Relaxed surfaces of Ba2Si (Pnma)

Miller indices refer to the conventional cell with roughly a = 8.4 Å, b = 5.4 Å, c = 9.9 Å. A slab's termination, or an adsorbate's site, needn't be the most stable one. Unless it was free, the lattice is the bulk crystal's, which may come from another functional.

A (112) slab (32 Ba and 16 Si atoms), relaxed in r2SCAN+rVV10 with the first 22 atoms held:
48
Lattice="9.9471 0 0 -4.1395 13.5358 0 0 0 27.9151" pbc="T T F"
Ba 6.108 3.337 11.495
Si 3.931 0.763 11.596
Ba -3.551 13.05 11.883
Ba -1.206 6.165 12.015
Ba 2.586 7.348 12.058
Ba 6.125 9.21 12.492
Ba -0.029 10.393 12.536
Ba 2.315 3.507 12.667
Si 8.92 2.259 12.954
Ba 2.604 13.22 13.055
Si 5.398 6.013 13.286
Si 0.409 7.523 14.629
Ba 3.204 0.315 14.86
Si -3.112 11.276 14.961
Ba 3.492 10.029 15.248
Ba 5.837 3.143 15.379
Ba -0.318 4.326 15.423
Ba 3.222 6.188 15.857
Ba 7.014 7.371 15.9
Ba 9.358 0.485 16.032
Si 1.877 12.773 16.319
Ba -0.3 10.198 16.42
Ba -1.056 6.146 7.846
Ba 3.443 2.709 8.465
Si 6.752 3.813 8.469
Ba 5.67 10.448 8.456
Si -3.543 13.491 8.535
Ba 1.538 8.768 8.803
Ba 7.295 0.176 8.973
Ba -0.743 12.2 9.084
Ba 5.169 6.445 9.459
Ba -0.229 2.864 9.632
Si 1.824 5.459 9.56
Si -1.616 8.916 9.885
Si 3.304 10.539 11.005
Si 2.504 2.997 16.91
Si 7.423 4.62 18.03
Ba 6.037 10.672 18.283
Si 3.984 8.077 18.355
Ba 0.638 7.091 18.456
Ba 6.551 1.336 18.831
Ba -1.487 13.36 18.942
Ba 4.27 4.768 19.112
Si 9.351 0.045 19.38
Si -0.944 9.722 19.446
Ba 0.137 3.088 19.459
Ba 2.365 10.827 19.45
Ba 6.864 7.389 20.069

A (111) slab (24 Ba and 12 Si atoms), relaxed in r2SCAN+rVV10 with the first 14 atoms held:
36
Lattice="9.9471 0 0 2.9038 11.039 0 0 0 28.0227" pbc="T T F"
Ba 3.222 6.472 11.872
Ba 9.629 4.567 12.025
Ba 5.837 3.427 12.345
Ba 3.204 0.575 12.712
Si 2.494 3.669 13.602
Si 3.931 9.193 13.593
Ba 9.358 1.094 13.776
Ba 10.536 8.092 14.247
Si 7.453 5.517 14.421
Si 8.92 11.032 14.43
Ba 6.743 8.611 15.311
Ba 4.11 5.76 15.678
Ba 10.265 4.62 15.997
Ba 6.726 2.714 16.151
Ba 2.918 6.647 7.85
Ba 5.972 2.054 8.359
Ba 8.394 5.081 8.425
Si 5.238 5.192 9.463
Si 3.842 0.046 9.688
Ba 2.247 2.958 9.811
Si 10.482 7.109 10.043
Ba 3.512 10.218 10.097
Si 8.766 1.986 10.224
Ba 9.725 10.313 10.919
Ba 6.895 7.753 11.128
Ba 3.052 1.433 16.895
Ba 3.126 9.913 17.103
Si 11.128 7.201 17.799
Ba 9.339 10.008 17.925
Si 9.412 2.077 17.98
Ba 7.7 6.229 18.212
Si 6.105 9.141 18.334
Si 4.709 3.994 18.559
Ba 1.553 4.106 19.598
Ba 3.976 7.132 19.664
Ba 7.029 2.539 20.173

A (111) slab (40 Ba and 20 Si atoms), relaxed in r2SCAN+rVV10 with the first 14 atoms held:
60
Lattice="9.9471 0 0 2.9038 11.039 0 0 0 36.2737" pbc="T T F"
Ba 10.265 4.62 15.997
Ba 6.726 2.714 16.151
Ba 2.933 1.574 16.47
Ba 3.204 9.762 16.837
Si 9.538 1.817 17.727
Si 10.974 7.34 17.718
Ba 9.358 10.281 17.902
Ba 7.632 6.239 18.372
Si 4.549 3.664 18.546
Si 6.016 9.18 18.555
Ba 3.839 6.758 19.436
Ba 1.206 3.907 19.803
Ba 7.361 2.767 20.123
Ba 3.822 0.861 20.276
Ba 2.974 6.654 7.848
Ba 5.958 2.015 8.349
Ba 8.458 4.96 8.446
Si 5.282 5.173 9.436
Si 3.921 0.11 9.885
Ba 2.271 3.013 10.009
Si 10.546 7.058 10.029
Ba 3.613 10.296 10.162
Si 8.773 2.034 10.267
Ba 6.98 7.785 10.949
Ba 9.839 10.282 10.966
Ba 3.336 6.473 11.903
Ba 9.627 4.674 12.13
Ba 5.909 3.277 12.258
Ba 3.323 0.524 12.958
Si 3.879 9.241 13.547
Si 2.511 3.661 13.597
Ba 9.342 1.125 13.803
Ba 10.545 8.065 14.296
Si 7.428 5.492 14.428
Si 9.074 10.983 14.439
Ba 6.736 8.565 15.201
Ba 4.12 5.718 15.685
Ba 2.923 10.802 20.589
Ba 10.254 7.955 21.072
Si 7.916 5.537 21.834
Si 9.563 11.028 21.846
Ba 6.445 8.455 21.978
Ba 4.745 4.356 22.471
Si 1.629 1.82 22.677
Si 3.164 7.279 22.727
Ba 10.763 4.957 23.315
Ba 8.177 2.204 24.015
Ba 4.46 0.807 24.143
Ba 3.707 10.047 24.37
Ba 7.151 6.238 25.308
Ba 10.01 8.735 25.325
Si 5.313 3.447 26.006
Ba 3.43 6.224 26.112
Si 6.445 9.462 26.245
Ba 1.868 2.468 26.264
Si 10.165 5.37 26.389
Si 8.805 0.308 26.838
Ba 5.629 0.521 27.828
Ba 8.129 3.466 27.925
Ba 4.069 9.866 28.425

A (212) slab (32 Ba and 16 Si atoms), relaxed in r2SCAN+rVV10 with the first 20 atoms held:
48
Lattice="13.0946 0 0 5.3503 12.5288 0 0 0 27.1292" pbc="T T F"
Ba 9.371 5.877 11.597
Ba 17.206 12.014 11.809
Ba 1.238 2.591 11.853
Si 7.459 11.868 12.054
Si 16.336 8.579 12.314
Ba 4.112 5.327 12.515
Ba 6.589 8.432 12.559
Ba 9.074 2.041 12.771
Ba 5.099 1.662 13.405
Si 11.343 7.916 13.422
Si 7.102 4.613 13.707
Ba 13.345 10.867 13.725
Ba 9.371 10.488 14.358
Ba 11.855 4.096 14.57
Ba 14.333 7.202 14.614
Si 2.109 3.95 14.815
Si 10.986 0.661 15.075
Ba 1.239 0.514 15.321
Ba 17.207 9.938 15.277
Ba 9.074 6.652 15.533
Ba 13.206 2.153 8.354
Si 16.839 11.586 8.533
Ba 9.31 1.297 8.78
Ba 6.701 10.523 8.848
Ba 4.133 7.541 9.033
Si 7.269 7.425 9.62
Ba 4.186 0.9 9.664
Si 3.151 4.029 9.653
Ba 6.508 4.247 9.736
Ba 14.406 10.049 9.881
Si 11.323 3.301 10.699
Ba 10.176 9.721 10.802
Ba 13.393 6.053 10.879
Si 12.407 12.522 10.94
Si 6.038 0.007 16.19
Ba 8.269 2.808 16.327
Ba 5.052 6.476 16.25
Si 7.122 9.228 16.43
Ba 4.039 2.48 17.248
Ba 11.937 8.281 17.394
Si 11.176 5.104 17.51
Si 15.294 8.5 17.476
Ba 14.259 11.629 17.465
Ba 14.312 4.988 18.096
Ba 11.744 2.006 18.282
Ba 9.134 11.232 18.349
Si 1.606 0.943 18.596
Ba 5.239 10.376 18.775

A (110) slab (24 Ba and 12 Si atoms), relaxed in r2SCAN+rVV10 with the first 14 atoms held:
36
Lattice="9.9471 0 0 0 10.0702 0 0 0 29.1909" pbc="T T F"
Ba 0.589 8.323 12.246
Ba 5.837 3.288 12.422
Ba 6.743 9.233 13.004
Si 2.494 4.025 13.47
Si 7.453 6.045 13.46
Ba 3.204 0.838 13.925
Ba 4.11 6.782 14.507
Ba 9.358 1.747 14.684
Ba 0.318 5.873 15.266
Si 6.016 1.01 15.731
Si 1.027 9.06 15.721
Ba 6.726 4.197 16.187
Ba 7.632 8.323 16.768
Ba 2.933 3.288 16.945
Ba 8.599 3.701 8.037
Ba 0.975 9.104 8.678
Ba 6.222 0.71 9.172
Si 5.629 3.86 9.308
Si 0.205 6.148 9.375
Ba 7.002 6.794 10.098
Ba 3.315 6.059 10.307
Ba 2.516 2.278 10.368
Si 9.119 0.894 10.86
Si 3.91 9.262 11.06
Ba 9.517 4.129 11.752
Ba 3.952 9.164 17.439
Si 9.559 4.226 18.131
Si 4.35 5.929 18.331
Ba 1.006 7.313 18.823
Ba 0.206 1.024 18.884
Ba 6.467 1.759 19.093
Si 3.317 1.113 19.816
Si 7.84 8.895 19.883
Ba 7.247 5.745 20.019
Ba 2.547 4.069 20.513
Ba 4.87 8.736 21.154

A (102) slab (24 Ba and 12 Si atoms), relaxed in r2SCAN+rVV10:
36
Lattice="5.3744 0 0 0 19.5358 0 0 0 28.5869" pbc="T T F"
Ba 4.031 0.248 8.018
Ba 4.031 5.75 8.442
Ba 4.031 14.539 8.609
Ba 4.031 10.319 9.139
Si 1.344 12.722 9.804
Si 4.031 2.767 9.901
Si 1.344 7.484 9.969
Si 4.031 17.471 10.324
Ba 1.344 0.128 10.841
Ba 1.344 4.294 11.268
Ba 1.344 15.741 11.335
Ba 1.344 10.235 12.022
Ba 4.031 7.229 12.1
Ba 4.031 13.13 12.707
Ba 4.031 1.926 13.054
Ba 4.031 17.523 13.683
Si 4.031 10.006 14.032
Si 1.344 0.247 14.17
Si 4.031 4.944 14.417
Si 1.344 14.72 14.555
Ba 1.344 7.204 14.904
Ba 1.344 3.265 15.532
Ba 1.344 11.597 15.88
Ba 1.344 17.498 16.487
Ba 4.031 14.492 16.565
Ba 4.031 0.897 17.319
Ba 4.031 8.986 17.252
Ba 4.031 5.063 17.746
Si 1.344 7.256 18.263
Si 4.031 17.243 18.618
Si 1.344 2.424 18.686
Si 4.031 12.004 18.783
Ba 1.344 14.407 19.448
Ba 1.344 10.188 19.978
Ba 1.344 18.977 20.145
Ba 1.344 4.942 20.569

A (301) slab (64 Ba and 32 Si atoms), relaxed in r2SCAN+rVV10 with the first 38 atoms held:
96
Lattice="10.7488 0 0 0 31.3486 0 0 0 26.5551" pbc="T T F"
Ba 4.031 5.328 11.465
Ba 9.405 5.328 11.465
Ba 1.344 14.081 11.614
Ba 6.718 14.081 11.614
Ba 4.031 23.652 11.849
Ba 9.405 23.652 11.849
Ba 4.031 19.388 11.912
Ba 9.405 19.388 11.912
Si 4.031 16.092 11.951
Si 9.405 16.092 11.951
Ba 1.344 8.065 12.163
Ba 6.718 8.065 12.163
Si 4.031 29.819 12.49
Si 9.405 29.819 12.49
Si 1.344 11.235 13.278
Si 6.718 11.235 13.278
Ba 4.031 1.64 13.605
Ba 9.405 1.64 13.605
Si 1.344 24.961 13.817
Si 6.718 24.961 13.817
Ba 1.344 17.401 13.919
Ba 6.718 17.401 13.919
Ba 1.344 21.665 13.855
Ba 6.718 21.665 13.855
Ba 4.031 26.972 14.154
Ba 9.405 26.972 14.154
Ba 1.344 4.376 14.303
Ba 6.718 4.376 14.303
Ba 4.031 13.947 14.537
Ba 9.405 13.947 14.537
Si 4.031 6.387 14.639
Si 9.405 6.387 14.639
Ba 4.031 9.684 14.601
Ba 9.405 9.684 14.601
Ba 1.344 29.709 14.852
Ba 6.718 29.709 14.852
Si 4.031 20.114 15.179
Si 9.405 20.114 15.179
Ba 4.011 14.347 7.866
Ba 9.425 14.347 7.866
Ba 1.344 9.782 8.025
Ba 6.718 9.877 8.051
Ba 4.057 20.945 8.405
Ba 9.379 20.945 8.405
Ba 1.344 24.296 8.415
Ba 6.718 24.328 8.427
Si 6.718 30.911 8.406
Ba 6.718 6.007 8.625
Ba 1.344 5.843 8.656
Si 1.344 12.847 8.703
Si 6.718 12.932 8.698
Ba 4.167 28.957 8.756
Ba 9.269 28.957 8.756
Ba 4.448 1.912 8.995
Ba 8.988 1.912 8.995
Si 4.033 8.011 9.471
Si 9.403 8.011 9.471
Si 4.028 25.739 9.488
Si 9.408 25.739 9.488
Ba 1.344 17.325 9.772
Ba 6.718 17.272 9.775
Si 1.344 20.903 10.311
Si 6.718 20.921 10.391
Ba 4.011 11.262 10.801
Ba 9.425 11.262 10.801
Si 1.344 3.34 10.971
Si 6.718 3.451 10.962
Ba 1.344 0.042 11.255
Ba 1.344 27.149 11.301
Ba 6.718 27.213 11.256
Ba 6.718 0.046 11.458
Si 1.344 24.067 16.047
Si 1.344 1.705 16.149
Si 6.718 1.708 16.156
Si 1.344 15.272 16.171
Ba 4.47 23.653 16.263
Ba 8.966 23.653 16.263
Si 6.718 15.75 16.548
Ba 4.031 3.971 17.022
Ba 9.405 3.971 17.022
Ba 1.344 8.234 17.003
Ba 6.718 8.271 16.998
Si 4.043 28.318 16.994
Si 9.394 28.318 16.994
Ba 6.718 19.571 17.146
Ba 1.344 20.923 17.192
Ba 3.794 16.961 17.312
Ba 9.642 16.961 17.312
Ba 1.344 12.19 17.436
Ba 6.718 12.331 17.409
Si 4.059 10.329 17.595
Si 9.377 10.329 17.595
Ba 4.03 0.016 17.663
Ba 9.406 0.016 17.663
Ba 1.344 26.801 17.951
Ba 6.718 27.032 18.064

A (301) slab (64 Ba and 32 Si atoms), relaxed in r2SCAN+rVV10 with the first 38 atoms held:
96
Lattice="10.7488 0 0 0 31.3486 0 0 0 26.5551" pbc="T T F"
Ba 4.031 5.328 11.465
Ba 9.405 5.328 11.465
Ba 1.344 14.081 11.614
Ba 6.718 14.081 11.614
Ba 4.031 23.652 11.849
Ba 9.405 23.652 11.849
Ba 4.031 19.388 11.912
Ba 9.405 19.388 11.912
Si 4.031 16.092 11.951
Si 9.405 16.092 11.951
Ba 1.344 8.065 12.163
Ba 6.718 8.065 12.163
Si 4.031 29.819 12.49
Si 9.405 29.819 12.49
Si 1.344 11.235 13.278
Si 6.718 11.235 13.278
Ba 4.031 1.64 13.605
Ba 9.405 1.64 13.605
Si 1.344 24.961 13.817
Si 6.718 24.961 13.817
Ba 1.344 17.401 13.919
Ba 6.718 17.401 13.919
Ba 1.344 21.665 13.855
Ba 6.718 21.665 13.855
Ba 4.031 26.972 14.154
Ba 9.405 26.972 14.154
Ba 1.344 4.376 14.303
Ba 6.718 4.376 14.303
Ba 4.031 13.947 14.537
Ba 9.405 13.947 14.537
Si 4.031 6.387 14.639
Si 9.405 6.387 14.639
Ba 4.031 9.684 14.601
Ba 9.405 9.684 14.601
Ba 1.344 29.709 14.852
Ba 6.718 29.709 14.852
Si 4.031 20.114 15.179
Si 9.405 20.114 15.179
Ba 4.011 14.348 7.866
Ba 9.425 14.348 7.866
Ba 1.344 9.78 8.022
Ba 6.718 9.874 8.043
Ba 4.054 20.848 8.386
Ba 9.382 20.848 8.386
Si 6.718 30.911 8.412
Ba 1.344 24.248 8.476
Ba 6.718 24.267 8.508
Ba 6.718 6.005 8.626
Ba 1.344 5.841 8.657
Si 1.344 12.843 8.705
Si 6.718 12.927 8.698
Ba 4.16 28.96 8.738
Ba 9.276 28.96 8.738
Ba 4.446 1.909 8.997
Ba 8.99 1.909 8.997
Si 4.033 8.013 9.474
Si 9.403 8.013 9.474
Si 4.027 25.764 9.518
Si 9.409 25.764 9.518
Ba 1.344 17.319 9.761
Ba 6.718 17.262 9.765
Si 1.344 20.912 10.318
Si 6.718 20.935 10.394
Ba 4.013 11.264 10.799
Ba 9.423 11.264 10.799
Si 1.344 3.341 10.975
Si 6.718 3.454 10.964
Ba 1.344 0.043 11.252
Ba 1.344 27.165 11.296
Ba 6.718 27.234 11.25
Ba 6.718 0.05 11.461
Si 1.344 24.073 16.041
Si 1.344 1.706 16.153
Si 6.718 1.708 16.158
Si 1.344 15.272 16.169
Ba 4.475 23.654 16.256
Ba 8.961 23.654 16.256
Si 6.718 15.732 16.539
Ba 4.031 3.96 17.023
Ba 9.405 3.96 17.023
Ba 1.344 8.197 16.977
Ba 6.718 8.222 16.992
Si 4.044 28.317 16.994
Si 9.392 28.317 16.994
Ba 6.718 19.6 17.16
Ba 1.344 20.934 17.199
Ba 3.801 16.971 17.297
Ba 9.635 16.971 17.297
Ba 1.344 12.197 17.414
Ba 6.718 12.332 17.393
Si 4.06 10.31 17.586
Si 9.376 10.31 17.586
Ba 4.03 0.014 17.665
Ba 9.406 0.014 17.665
Ba 1.344 26.801 17.954
Ba 6.718 27.028 18.071

A (310) slab (40 Ba and 20 Si atoms), relaxed in r2SCAN+rVV10 with the first 24 atoms held:
60
Lattice="10.0702 0 0 0 18.1664 0 0 0 29.4034" pbc="T T F"
Ba 3.288 12.585 12.37
Ba 0.838 15.617 12.363
Si 9.06 0.233 12.836
Si 1.01 9.307 12.853
Ba 9.233 12.089 13.326
Ba 6.782 15.121 13.319
Ba 1.747 5.887 13.608
Ba 4.197 8.919 13.601
Si 4.025 2.609 14.091
Si 6.045 11.701 14.075
Ba 5.873 5.391 14.564
Ba 8.323 8.423 14.557
Ba 0.838 2.221 14.839
Ba 3.288 17.355 14.847
Si 9.06 5.002 15.313
Si 1.01 14.077 15.329
Ba 6.782 1.724 15.795
Ba 9.233 16.859 15.803
Ba 1.747 10.657 16.085
Ba 4.197 13.689 16.077
Si 4.025 7.379 16.567
Si 6.045 16.471 16.551
Ba 5.873 10.161 17.041
Ba 8.323 13.193 17.033
Ba 4.598 0.364 7.833
Ba 1.843 14.148 8.559
Ba 5.802 14.314 9.253
Si 3.748 11.492 9.396
Ba 9.151 17.153 9.697
Si 2.924 16.933 9.844
Ba 0.662 10.871 9.881
Ba 3.385 8.012 9.951
Si 9.013 13.749 10.355
Ba 9.174 7.254 10.609
Si 1.196 4.788 10.657
Ba 6.607 10.646 10.824
Ba 4.356 4.258 10.953
Ba 1.831 1.518 11.36
Si 6.061 7.028 11.653
Si 4.089 15.867 11.661
Ba 5.8 0.494 11.98
Ba 8.453 3.703 11.971
Ba 3.418 3.909 17.433
Ba 0.765 7.118 17.424
Si 9.125 9.911 17.742
Si 1.026 0.583 17.751
Ba 6.866 6.094 18.043
Ba 9.391 3.353 18.45
Ba 1.572 15.132 18.579
Si 6.231 2.823 18.746
Ba 4.139 0.358 18.795
Si 3.978 12.029 19.049
Ba 5.697 14.907 19.522
Ba 8.42 17.766 19.453
Si 7.959 8.845 19.559
Ba 4.116 8.625 19.707
Si 8.784 14.286 20.007
Ba 0.767 11.464 20.15
Ba 6.878 11.63 20.844
Ba 9.633 7.248 21.57

A (213) slab (40 Ba and 20 Si atoms), relaxed in r2SCAN+rVV10 with the first 20 atoms held:
60
Lattice="13.6234 0 0 -0.9022 14.1258 0 0 0 26.6728" pbc="T T F"
Ba 0.298 4.258 11.463
Ba 12.012 7.82 11.527
Ba 1.967 13.673 11.461
Ba 12.664 0.576 11.711
Ba 5.2 8.918 12.608
Ba 5.852 1.675 12.792
Ba 3.942 5.237 12.856
Ba 1.371 9.948 12.858
Si 2.351 2.285 13.221
Si 8.701 9.358 13.211
Si 11.272 4.894 13.451
Si 4.02 11.947 13.462
Ba 9.681 1.942 13.817
Ba 11.35 11.357 13.815
Ba 7.772 5.504 13.881
Ba 7.521 12.386 14.065
Ba 0.96 6.603 14.962
Ba 0.709 13.485 15.146
Ba 13.325 2.921 15.21
Ba 10.754 7.632 15.212
Ba -0.183 4.965 7.482
Ba 0.665 13.679 7.819
Ba -0.32 9.012 8.441
Ba 10.507 13.929 8.461
Ba 7.158 1.881 8.818
Si 11.186 6.67 8.823
Si 4.55 0.016 8.857
Ba 4.639 6.684 8.911
Si -0.096 2.144 8.95
Ba 3.255 10.495 9.037
Si 6.175 9.433 9.45
Ba 3.283 2.893 9.637
Ba 10.158 3.835 10.338
Ba 9.286 10.795 10.282
Ba 8.266 7.174 10.353
Si 12.754 11.659 10.467
Ba 5.883 12.469 10.545
Si 6.461 4.404 10.831
Si 1.929 7.331 10.79
Si 9.395 0.285 10.913
Si 7.163 2.775 15.842
Si 4.228 6.894 15.76
Si 10.792 13.974 15.883
Ba 6.838 8.835 16.128
Si -0.033 9.646 16.206
Ba 5.357 0.005 16.32
Ba 3.465 3.343 16.335
Ba 3.435 10.51 16.391
Ba 10.34 4.286 17.036
Si 6.546 11.872 17.223
Ba 9.466 10.81 17.636
Si 0.096 5.035 17.722
Ba 8.985 0.495 17.762
Si 9.074 7.163 17.816
Si 2.437 0.509 17.85
Ba 6.465 5.297 17.855
Ba 2.214 7.376 18.212
Ba -0.582 12.293 18.231
Ba 12.056 7.626 18.854
Ba 0.183 2.214 19.191
